Relaxed surfaces of In2SbSe (P4/mmm)

Miller indices refer to the conventional cell with roughly a = 4.2 Å, c = 6.1 Å. A slab's termination, or an adsorbate's site, needn't be the most stable one. Unless it was free, the lattice is the bulk crystal's, which may come from another functional.

A (110) slab (10 In, 5 Sb and 5 Se atoms), relaxed in r2SCAN+rVV10:
20
Lattice="5.886 0 0 0 5.9521 0 0 0 26.2443" pbc="T T F"
Sb 2.943 2.976 6.935
In 2.943 0 7.245
Se 0 0 7.363
In 0 2.976 7.404
In 2.943 2.976 9.973
In 0 0 10.153
Sb 2.943 0 10.22
Se 0 2.976 10.197
Se 0 0 13.122
In 2.943 0 13.122
In 0 2.976 13.122
Sb 2.943 2.976 13.122
Sb 2.943 0 16.024
Se 0 2.976 16.047
In 0 0 16.091
In 2.943 2.976 16.271
In 0 2.976 18.84
Se 0 0 18.881
In 2.943 0 18.999
Sb 2.943 2.976 19.31

A (001) slab (6 In, 3 Sb and 3 Se atoms), relaxed in r2SCAN+rVV10 with the first 4 atoms held:
12
Lattice="4.2088 0 0 0 4.2088 0 0 0 29.0549" pbc="T T F"
In 0 0 13.056
Se 2.104 2.104 13.056
Sb 0 0 15.999
In 2.104 2.104 15.999
Se 2.104 2.104 6.954
In 0 0 7.156
In 2.104 2.104 9.823
Sb 0 0 10.134
Se 2.104 2.104 18.887
In 0 0 19.025
In 2.104 2.104 21.686
Sb 0 0 21.96

A (101) slab (20 In, 10 Sb and 10 Se atoms), relaxed in r2SCAN+rVV10:
40
Lattice="7.2359 0 0 0 8.4176 0 0 0 31.4579" pbc="T T F"
Sb 2.304 8.409 6.96
Se 5.553 5.933 7.254
In 0.735 6.496 8.474
In 4.487 8.035 8.777
In 1.349 1.833 8.902
In 4.858 4.452 9.32
Sb 0.296 4.177 10.191
Se 3.636 2.306 10.337
Sb 6.945 8.402 10.443
Se 3.51 6.316 10.67
In 2.179 0.01 12.348
In 6.01 2.149 12.27
In 5.889 6.407 12.346
In 2.293 4.165 12.373
Sb 4.706 0.106 14.022
Se 1.086 2.166 13.952
Sb 4.766 4.255 13.994
Se 1.115 6.3 13.958
In 7.172 4.179 15.723
In 3.467 6.37 15.652
In 7.083 8.387 15.735
In 3.552 2.162 15.806
Sb 2.314 4.315 17.436
Sb 2.254 0.046 17.464
Se 5.904 2.091 17.499
Se 5.934 6.375 17.506
In 1.131 2.198 19.112
In 4.841 4.219 19.11
In 4.726 8.373 19.085
In 1.01 6.358 19.188
Se 3.51 2.107 20.788
Sb 0.074 4.193 21.015
Se 3.384 6.515 21.121
Sb 6.723 8.386 21.267
In 2.162 0.244 22.138
In 5.67 6.041 22.556
In 2.533 3.827 22.681
In 6.284 2.287 22.984
Se 1.466 1.724 24.204
Sb 4.716 4.2 24.498

A (104) slab (32 In, 16 Sb and 16 Se atoms), relaxed in r2SCAN+rVV10 with the first 20 atoms held:
64
Lattice="8.4176 0 0 0 17.8345 0 0 0 25.4524" pbc="T T F"
In 0 5.916 11.337
In 4.209 5.916 11.337
Sb 0 14.833 11.337
Sb 4.209 14.833 11.337
Se 2.104 3.929 12.032
Se 6.313 3.929 12.032
In 2.104 12.846 12.032
In 6.313 12.846 12.032
In 0 1.943 12.726
In 4.209 1.943 12.726
Sb 0 10.86 12.726
Sb 4.209 10.86 12.726
In 2.104 8.873 13.421
In 6.313 8.873 13.421
Se 2.104 17.791 13.421
Se 6.313 17.791 13.421
Sb 0 6.887 14.115
Sb 4.209 6.887 14.115
In 0 15.804 14.115
In 4.209 15.804 14.115
In 0 17.479 7.045
Sb 0 8.97 7.223
Se 1.972 15.47 7.748
Se 6.445 15.47 7.748
In 1.9 7.039 8.153
In 6.518 7.039 8.153
Sb 4.209 5.299 8.418
Sb 0 4.836 8.592
In 4.209 13.793 8.595
In 0 13.787 8.666
Se 2.005 11.894 9.189
Se 6.413 11.894 9.189
In 2.117 3.018 9.461
In 6.301 3.018 9.461
In 4.209 9.932 9.801
In 0 9.977 9.904
Sb 0 0.947 9.971
Sb 4.209 0.996 9.952
In 2.105 16.698 10.255
In 6.312 16.698 10.255
Se 2.074 7.853 10.765
Se 6.343 7.853 10.765
Se 2.134 13.867 14.687
Se 6.283 13.867 14.687
In 2.104 5.022 15.198
In 6.314 5.022 15.198
Sb 0 2.889 15.5
Sb 4.209 2.939 15.481
In 4.209 11.742 15.549
In 0 11.788 15.651
In 2.092 0.867 15.992
In 6.326 0.867 15.992
Se 2.204 9.825 16.264
Se 6.214 9.825 16.264
In 4.209 7.932 16.786
In 0 7.926 16.858
Sb 4.209 16.884 16.86
Sb 0 16.421 17.034
In 2.309 14.681 17.3
In 6.109 14.681 17.3
Se 2.236 6.249 17.704
Se 6.181 6.249 17.704
Sb 4.209 12.75 18.229
In 4.209 4.24 18.407

A (113) slab (14 In, 7 Sb and 7 Se atoms), relaxed in r2SCAN+rVV10 with the first 12 atoms held:
28
Lattice="5.9521 0 0 2.9761 10.6938 0 0 0 26.6254" pbc="T T F"
Sb 2.976 7.344 11.265
In 5.952 7.344 11.265
In 2.976 0.755 12.084
Se 5.952 0.755 12.084
In 2.976 4.86 12.903
Sb 5.952 4.86 12.903
In 2.976 8.964 13.722
Se 5.952 8.964 13.722
Sb 2.976 2.375 14.541
In 5.952 2.375 14.541
Se 2.976 6.479 15.36
In 5.952 6.479 15.36
Se 3.013 7.449 7.228
In 5.811 7.627 7.639
Se 6.031 5.133 8.638
In 2.726 5.507 9.043
In 2.973 9.5 9.279
Sb 5.961 9.901 9.498
Se 3.005 3.124 10.341
In 5.856 3.119 10.567
In 5.94 10.503 16.042
Sb 2.965 10.549 16.182
Se 5.952 4.042 16.863
In 2.968 4.145 16.884
In 2.968 7.824 17.826
Sb 5.943 8.183 17.816
In 5.945 5.572 19.127
Sb 2.969 5.324 19.476

A (102) slab (24 In, 12 Sb and 12 Se atoms), relaxed in r2SCAN+rVV10 with the first 20 atoms held:
48
Lattice="8.4176 0 0 0 10.2713 0 0 0 28.811" pbc="T T F"
In 0 3.373 11.994
In 4.209 3.373 11.994
Sb 0 8.509 11.994
Sb 4.209 8.509 11.994
Se 2.104 1.648 13.2
Se 6.313 1.648 13.2
In 2.104 6.784 13.2
In 6.313 6.784 13.2
Sb 0 5.059 14.406
Sb 4.209 5.059 14.406
In 0 10.195 14.406
In 4.209 10.195 14.406
In 2.104 3.335 15.611
In 6.313 3.335 15.611
Se 2.104 8.47 15.611
Se 6.313 8.47 15.611
Sb 0 1.61 16.817
Sb 4.209 1.61 16.817
In 0 6.746 16.817
In 4.209 6.746 16.817
Sb 4.209 5.151 7.133
In 0 9.97 7.076
Se 1.972 8.25 8.364
Se 6.446 8.25 8.364
In 2.343 3.51 8.559
In 6.075 3.51 8.559
Sb 0 1.941 9.356
In 4.209 6.87 9.441
Sb 4.209 1.584 9.666
In 0 6.906 9.667
In 2.072 10.064 10.557
In 6.346 10.064 10.557
Se 2.028 5.082 10.811
Se 6.389 5.082 10.811
Se 2.181 5.037 18
Se 6.237 5.037 18
In 2.137 0.055 18.254
In 6.281 0.055 18.254
In 4.209 3.213 19.144
Sb 0 8.535 19.145
In 0 3.249 19.37
Sb 4.209 8.177 19.455
In 1.866 6.609 20.252
In 6.551 6.609 20.252
Se 2.237 1.868 20.447
Se 6.18 1.868 20.447
In 4.209 0.149 21.735
Sb 0 4.968 21.678

A (114) slab (16 In, 8 Sb and 8 Se atoms), relaxed in r2SCAN+rVV10 with the first 16 atoms held:
32
Lattice="5.9521 0 0 0 13.2799 0 0 0 26.2116" pbc="T T F"
In 0 2.609 11.127
Se 2.976 2.609 11.127
Sb 0 9.249 11.127
In 2.976 9.249 11.127
In 0 6.581 12.446
Sb 2.976 6.581 12.446
Se 0 13.221 12.446
In 2.976 13.221 12.446
Sb 0 3.913 13.765
In 2.976 3.913 13.765
In 0 10.553 13.765
Se 2.976 10.553 13.765
In 0 1.245 15.084
Sb 2.976 1.245 15.084
Se 0 7.885 15.084
In 2.976 7.885 15.084
Se 0 9.976 7.216
In 2.976 10.078 7.501
Se 2.976 7.532 8.432
In 0 7.702 8.672
In 0 11.696 9.536
Se 0 5.116 9.611
Sb 2.976 12.01 9.763
In 2.976 5.128 9.915
In 2.976 11.819 16.231
Se 2.976 5.287 16.297
In 0 5.381 16.278
Sb 0 11.787 16.414
In 0 8.912 17.685
Sb 2.976 9.293 17.718
In 2.976 6.544 18.708
Sb 0 6.215 18.999

A (112) slab (14 In, 7 Sb and 7 Se atoms), relaxed in r2SCAN+rVV10 with the first 16 atoms held:
28
Lattice="5.9521 0 0 0 8.3709 0 0 0 28.9882" pbc="T T F"
Se 0 2.023 11.355
In 2.976 2.023 11.355
Sb 0 6.208 11.355
In 2.976 6.208 11.355
In 0 4.092 13.448
Sb 2.976 4.092 13.448
In 0 8.277 13.448
Se 2.976 8.277 13.448
Sb 0 1.976 15.54
In 2.976 1.976 15.54
Se 0 6.161 15.54
In 2.976 6.161 15.54
In 0 4.045 17.633
Se 2.976 4.045 17.633
In 0 8.231 17.633
Sb 2.976 8.231 17.633
Se 0 5.649 7.274
In 2.976 5.925 7.462
In 0 7.959 8.972
Sb 2.976 8.352 9.243
Se 2.976 3.944 9.371
In 0 4.078 9.46
Se 0 1.945 19.548
In 2.976 2.024 19.568
Sb 0 6.157 19.677
In 2.976 5.737 19.901
In 0 3.857 21.508
Sb 2.976 3.543 21.959

A (111) slab (12 In, 6 Sb and 6 Se atoms), relaxed in r2SCAN+rVV10 with the first 8 atoms held:
24
Lattice="5.9521 0 0 2.9761 6.5956 0 0 0 28.9473" pbc="T T F"
In 2.976 5.193 12.482
Sb 5.952 5.193 12.482
In 2.976 1.224 13.81
Se 5.952 1.224 13.81
Sb 2.976 3.85 15.138
In 5.952 3.85 15.138
In 2.976 6.477 16.466
Se 5.952 6.477 16.466
Sb 2.976 1.519 6.931
In 5.952 1.508 7.323
In 2.976 3.747 8.708
Se 5.952 3.904 8.673
In 2.976 0.065 9.536
Sb 2.976 6.456 9.819
Se 2.976 2.502 11.193
In 5.952 2.557 11.182
Sb 5.952 2.534 17.747
In 2.976 2.439 17.93
Se 2.976 5.143 18.965
In 5.952 5.122 19.168
Sb 2.976 1.048 20.56
In 5.952 1.447 20.553
In 2.976 3.895 21.48
Se 5.952 3.938 21.709

A (111) slab (24 In, 12 Sb and 12 Se atoms), relaxed in r2SCAN+rVV10 with the first 20 atoms held:
48
Lattice="5.9521 0 0 0 13.1912 0 0 0 30.2753" pbc="T T F"
Sb 0 5.193 12.482
In 2.976 5.193 12.482
In 0 11.789 12.482
Sb 2.976 11.789 12.482
Se 0 1.224 13.81
In 2.976 1.224 13.81
In 0 7.82 13.81
Se 2.976 7.82 13.81
In 0 3.85 15.138
Sb 2.976 3.85 15.138
Sb 0 10.446 15.138
In 2.976 10.446 15.138
Se 0 6.477 16.466
In 2.976 6.477 16.466
In 0 13.072 16.466
Se 2.976 13.072 16.466
Sb 0 2.508 17.794
In 2.976 2.508 17.794
In 0 9.103 17.794
Sb 2.976 9.103 17.794
Sb 2.976 1.424 7.045
In 0 1.495 7.351
Se 2.976 10.374 8.495
Se 0 3.89 8.693
In 0 10.403 8.69
In 2.976 3.711 8.765
In 2.976 12.938 9.489
In 0 6.539 9.835
Sb 2.976 6.472 9.754
Sb 0 13.162 9.907
In 2.976 9.175 11.039
In 0 2.564 11.2
Se 0 9.1 11.203
Se 2.976 2.572 11.288
Se 0 11.724 18.987
Se 2.976 5.197 19.072
In 2.976 11.733 19.075
In 0 5.121 19.236
Sb 2.976 1.134 20.369
In 2.976 7.758 20.44
Sb 0 7.825 20.521
In 0 1.358 20.787
In 0 10.585 21.511
In 2.976 3.894 21.585
Se 2.976 10.407 21.582
Se 0 3.923 21.78
In 2.976 12.801 22.924
Sb 0 12.873 23.23

A (223) slab (18 In, 9 Sb and 9 Se atoms), relaxed in r2SCAN+rVV10 with the first 16 atoms held:
36
Lattice="5.9521 0 0 2.9761 14.7747 0 0 0 25.6033" pbc="T T F"
Sb 2.976 5.236 10.727
In 5.952 5.236 10.727
Se 2.976 1.093 11.32
In 5.952 1.093 11.32
In 2.976 11.724 11.912
Sb 5.952 11.724 11.912
In 2.976 7.581 12.505
Se 5.952 7.581 12.505
In 2.976 3.438 13.098
Sb 5.952 3.438 13.098
Se 2.976 14.069 13.691
In 5.952 14.069 13.691
Sb 2.976 9.926 14.284
In 5.952 9.926 14.284
Se 2.976 5.783 14.876
In 5.952 5.783 14.876
Sb 2.976 0.869 7.005
In 5.952 0.713 7.439
Sb 5.952 7.114 8.333
In 2.976 7.227 8.545
In 2.976 2.761 9.124
Se 5.952 2.897 9.142
In 5.952 13.822 9.385
Sb 2.976 13.461 9.582
In 5.952 9.214 10.283
Se 2.976 9.351 10.263
Sb 2.976 1.549 15.474
In 5.952 1.968 15.65
In 2.976 12.282 15.946
Se 5.952 12.423 15.956
Sb 5.952 8.084 16.666
In 2.976 8.516 16.874
In 2.976 4.084 17.015
Se 5.952 4.183 17.254
In 5.952 10.717 18.09
Se 2.976 10.905 18.333

A (212) slab (28 In, 14 Sb and 14 Se atoms), relaxed in r2SCAN+rVV10 with the first 20 atoms held:
56
Lattice="10.2713 0 0 3.5254 12.8034 0 0 0 25.4396" pbc="T T F"
Se 1.725 5.059 11.134
In 6.86 5.059 11.134
In 3.487 11.461 11.134
Se 8.623 11.461 11.134
Sb 1.686 0.95 11.927
In 6.822 0.95 11.927
In 3.449 7.351 11.927
Sb 8.585 7.351 11.927
In 3.411 3.242 12.72
Se 8.547 3.242 12.72
Se 5.174 9.644 12.72
In 10.309 9.644 12.72
Sb 5.136 5.534 13.513
In 10.271 5.534 13.513
In 6.898 11.936 13.513
Sb 12.034 11.936 13.513
Se 5.098 1.425 14.305
In 10.233 1.425 14.305
In 6.86 7.826 14.305
Se 11.996 7.826 14.305
Sb 2.267 6.384 6.759
In 10.182 0.268 7.043
In 6.877 2.318 7.677
Se 8.742 9.136 7.916
Se 1.596 2.391 8.034
In 3.601 8.452 8.183
In 10.328 6.977 8.54
In 3.208 4.65 8.837
Sb 8.553 4.705 8.823
Sb 5.087 10.915 8.778
In 10.294 10.855 9.177
Se 8.258 0.265 9.31
In 3.154 0.67 9.437
Se 5.229 6.952 9.73
Sb 5.093 2.811 10.178
In 6.945 9.179 10.214
In 10.324 3.006 10.3
Sb 11.864 8.804 10.297
In 6.769 3.478 15.14
Sb 8.755 10.483 15.142
In 3.403 10.109 15.226
Sb 1.729 3.673 15.261
Se 5.118 12.335 15.709
In 3.668 5.814 16.003
Se 8.836 6.219 16.129
In 10.324 8.432 16.263
In 3.614 1.834 16.602
Sb 8.54 1.779 16.616
Sb 5.261 8.372 16.661
In 10.291 12.311 16.9
In 6.747 10.835 17.257
Se 5.227 4.093 17.406
Se 11.877 10.151 17.524
In 10.216 4.166 17.763
In 6.912 6.216 18.397
Sb 4.555 0.1 18.681

A (210) slab (28 In, 14 Sb and 14 Se atoms), relaxed in r2SCAN+rVV10 with the first 20 atoms held:
56
Lattice="5.886 0 0 0 18.8223 0 0 0 27.5156" pbc="T T F"
Se 0 4.706 11.876
In 2.943 4.706 11.876
Se 0 14.117 11.876
In 2.943 14.117 11.876
In 0 7.529 12.817
Sb 2.943 7.529 12.817
In 0 16.94 12.817
Sb 2.943 16.94 12.817
Se 0 0.941 13.758
In 2.943 0.941 13.758
Se 0 10.352 13.758
In 2.943 10.352 13.758
In 0 3.764 14.699
Sb 2.943 3.764 14.699
In 0 13.176 14.699
Sb 2.943 13.176 14.699
Se 0 6.588 15.64
In 2.943 6.588 15.64
Se 0 15.999 15.64
In 2.943 15.999 15.64
Sb 2.943 0.216 6.85
In 0 0.263 7.467
In 2.943 2.776 8.154
Se 0 12.225 8.22
Se 0 2.929 8.312
In 2.943 12.415 8.292
Sb 2.943 5.644 8.951
Sb 2.943 15.237 9.04
In 0 14.822 9.177
In 0 5.657 9.282
In 2.943 18.069 9.678
In 2.943 8.391 10.004
Se 0 8.425 10.099
Se 0 18.024 10.066
In 0 11.21 10.843
In 0 1.891 10.962
Sb 2.943 1.893 10.991
Sb 2.943 11.195 10.963
Sb 2.943 18.812 16.525
Sb 2.943 9.51 16.553
In 0 18.813 16.553
In 0 9.494 16.672
Se 0 2.681 17.45
Se 0 12.28 17.416
In 2.943 12.313 17.511
In 2.943 2.636 17.838
In 0 15.048 18.234
In 0 5.883 18.339
Sb 2.943 5.467 18.475
Sb 2.943 15.061 18.565
In 2.943 8.289 19.224
Se 0 17.776 19.204
Se 0 8.479 19.296
In 2.943 17.929 19.361
In 0 1.619 20.049
Sb 2.943 1.667 20.666

A (211) slab (28 In, 14 Sb and 14 Se atoms), relaxed in r2SCAN+rVV10 with the first 20 atoms held:
56
Lattice="7.2359 0 0 2.5563 16.0746 0 0 0 26.8896" pbc="T T F"
In 1.17 0.389 11.652
In 7.236 4.408 11.652
In 6.066 8.427 11.652
In 4.896 12.445 11.652
Sb 2.394 2.95 12.548
Se 1.224 6.968 12.548
Sb 7.29 10.987 12.548
Se 6.12 15.006 12.548
In 4.788 1.491 13.445
In 3.618 5.51 13.445
In 2.448 9.529 13.445
In 8.514 13.547 13.445
Sb 7.182 0.033 14.341
Se 6.012 4.052 14.341
Sb 4.842 8.07 14.341
Se 3.672 12.089 14.341
In 1.17 2.593 15.238
In 7.236 6.612 15.238
In 6.066 10.631 15.238
In 4.896 14.649 15.238
Sb 5.211 3.752 6.889
Se 8.507 15.675 7.34
In 6.967 1.95 8.185
In 6.38 5.964 8.211
In 4.603 10.468 8.158
In 3.605 14.55 8.217
Sb 7.228 8.711 8.883
Sb 2.382 0.923 9.021
Se 6.037 12.806 9.077
Se 1.374 4.845 9.199
In 3.836 3.418 9.453
In 8.376 11.342 9.78
In 7.286 15.311 9.765
In 2.289 7.33 10.056
Se 5.995 1.866 10.815
Sb 4.82 5.894 10.754
Sb 2.462 13.842 10.797
Se 3.667 9.868 10.878
Se 3.632 1.146 16.017
Sb 2.385 5.18 16.049
Se 8.494 9.153 16.039
Sb 7.334 13.266 16.135
In 2.55 11.654 16.917
In 4.718 3.655 16.973
In 8.663 15.763 17.089
In 3.665 7.704 17.312
Se 5.946 6.167 17.721
Sb 7.117 2.382 17.968
Sb 5.071 10.242 17.992
Se 3.956 14.566 18.084
In 2.292 0.982 18.339
In 7.286 8.426 18.487
In 1.496 4.726 18.852
In 6.204 12.968 19.013
Se 3.572 2.974 19.465
Sb 2.251 7.298 19.854

A (211) slab (14 In, 7 Sb and 7 Se atoms), relaxed in r2SCAN+rVV10 with the first 10 atoms held:
28
Lattice="7.2359 0 0 -2.3398 8.0373 0 0 0 26.8896" pbc="T T F"
Sb 2.394 0.746 11.652
Se 1.224 4.764 11.652
In 3.618 3.306 12.548
In 2.448 7.325 12.548
Se 6.012 1.848 13.445
Sb 4.842 5.866 13.445
In 1.17 0.389 14.341
In 0 4.408 14.341
Sb 2.394 2.95 15.238
Se 1.224 6.968 15.238
In 7.064 0.194 7.285
Sb 0.319 6.72 7.816
Se 1.139 2.606 8.262
In 3.413 1.181 8.943
In 2.233 5.065 9.135
Sb 4.744 3.676 9.835
Se 3.706 7.756 9.984
In -1.139 6.299 10.445
In -0.037 2.219 10.741
In 4.876 1.585 16.128
In 3.583 5.451 16.392
Se 6.024 3.981 16.843
Sb 0.043 0.025 17.135
In 0.273 6.843 17.782
In 1.165 2.678 17.861
Se 3.64 1.2 18.565
Sb 2.13 5.115 19.006
In 3.447 7.868 19.854
